Relaxed surfaces of TaMo5Te6K2 (Pm)

Miller indices refer to the conventional cell with roughly a = 9.7 Å, b = 4.6 Å, c = 9.7 Å, beta = 120.0°. A slab's termination, or an adsorbate's site, needn't be the most stable one. Unless it was free, the lattice is the bulk crystal's, which may come from another functional.

A (100) slab (4 K, 10 Mo, 2 Ta and 12 Te atoms), relaxed in r2SCAN with the first 10 atoms held:
28
Lattice="4.647 0 0 0 9.852 0 0 0 30.1937" pbc="T T F"
Mo 0 8.854 12.028
Mo 2.323 0.501 12.283
Te 2.323 7.768 13.394
K 0 4.941 13.679
Te 0 1.104 13.927
Te 2.323 3.79 16.267
K 2.323 0.002 16.554
Te 0 7.07 16.861
Ta 0 4.376 17.894
Mo 2.323 5.902 18.195
Te 2.323 8.706 7.781
Te 0 2.132 8.35
K 2.323 4.891 8.378
Ta 0 9.288 9.377
Mo 2.323 0.968 9.703
Te 0 6.567 10.382
Mo 2.323 8.336 10.612
Mo 0 1.484 11.118
Te 2.323 3.191 11.477
Te 0 1.652 18.828
Mo 2.323 3.411 19.11
Mo 0 6.415 19.618
Te 2.323 8.129 19.932
Mo 0 3.932 20.525
Mo 2.323 5.437 20.783
K 0 0.013 21.898
Te 2.323 2.851 21.903
Te 0 6.04 22.41

A (10-1) slab (4 K, 10 Mo, 2 Ta and 12 Te atoms), relaxed in r2SCAN with the first 10 atoms held:
28
Lattice="4.647 0 0 0 9.8186 0 0 0 30.2329" pbc="T T F"
Mo 2.323 3.997 12.013
Mo 0 5.493 12.293
Te 0 2.879 13.362
K 2.323 0.054 13.73
Te 2.323 6.061 13.937
Te 0 8.718 16.296
K 0 5.023 16.553
Te 2.323 2.208 16.86
Mo 2.323 9.383 17.945
Ta 0 1.096 18.185
Te 0 3.755 7.785
K 0 0.058 8.35
Te 2.323 7.053 8.317
Mo 2.323 4.414 9.422
Ta 0 5.955 9.652
Te 2.323 1.73 10.361
Mo 0 3.464 10.592
Mo 2.323 6.46 11.128
Te 0 8.2 11.49
Te 2.323 6.695 18.83
Mo 0 8.417 19.113
Mo 2.323 1.594 19.657
Te 0 3.343 19.979
Mo 2.323 8.95 20.535
Mo 0 0.634 20.82
K 2.323 5.037 21.944
Te 0 7.837 21.896
Te 2.323 1.194 22.451

A (001) slab (4 K, 10 Mo, 2 Ta and 12 Te atoms), relaxed in r2SCAN with the first 10 atoms held:
28
Lattice="4.647 0 0 0 9.8068 0 0 0 30.2696" pbc="T T F"
Mo 2.323 8.811 12.077
Mo 0 0.49 12.34
Te 0 7.708 13.473
K 2.323 4.908 13.743
Te 2.323 1.128 13.964
Te 0 3.779 16.306
K 0 9.765 16.553
Te 2.323 6.979 16.95
Mo 2.323 4.348 17.985
Mo 0 5.832 18.258
Te 0 8.692 7.789
Te 2.323 2.08 8.399
K 0 4.838 8.351
Mo 2.323 9.262 9.457
Mo 0 0.947 9.727
Te 2.323 6.541 10.356
Ta 0 8.247 10.631
Mo 2.323 1.458 11.16
Te 0 3.179 11.486
Te 2.323 1.623 18.82
Ta 0 3.316 19.158
Mo 2.323 6.334 19.695
Te 0 8.063 19.982
Mo 2.323 3.88 20.6
Mo 0 5.37 20.873
K 2.323 0.002 21.959
Te 0 2.779 22.012
Te 2.323 5.998 22.48

A (20-1) slab (6 K, 15 Mo, 3 Ta and 18 Te atoms), relaxed in r2SCAN with the first 22 atoms held:
42
Lattice="4.647 0 0 0 17.0517 0 0 0 31.8077" pbc="T T F"
Te 2.323 13.995 12.172
Mo 2.323 16.789 12.495
Te 2.323 9.114 12.683
Te 2.323 2.487 13.131
Te 0 5.967 13.847
Te 0 16.495 14.221
Ta 0 8.814 14.387
Te 0 11.663 14.832
Mo 2.323 7.367 14.944
Mo 2.323 9.987 15.407
K 0 2.894 15.915
K 2.323 14.231 15.95
Mo 0 7.11 16.43
Mo 0 9.719 16.893
Te 2.323 5.488 17.075
Mo 2.323 8.283 17.398
Te 2.323 0.608 17.587
Te 2.323 11.032 18.034
Te 0 14.512 18.75
Te 0 7.988 19.124
Ta 0 0.307 19.29
Te 0 3.157 19.735
Te 2.323 0.543 7.786
Te 0 14.47 8.945
Ta 0 0.26 9.412
Te 0 3.107 9.887
Mo 2.323 15.868 10.037
Mo 2.323 1.419 10.488
K 2.323 5.425 11.283
K 0 11.601 11.279
Mo 0 15.627 11.521
Mo 0 1.165 11.969
Mo 2.323 15.92 19.872
Mo 2.323 1.464 20.326
K 2.323 5.533 20.606
K 0 11.648 20.609
Mo 0 15.662 21.35
Mo 0 1.222 21.81
Te 2.323 14.035 22.019
Mo 2.323 16.833 22.344
Te 2.323 2.521 22.949
Te 0 16.548 24.012
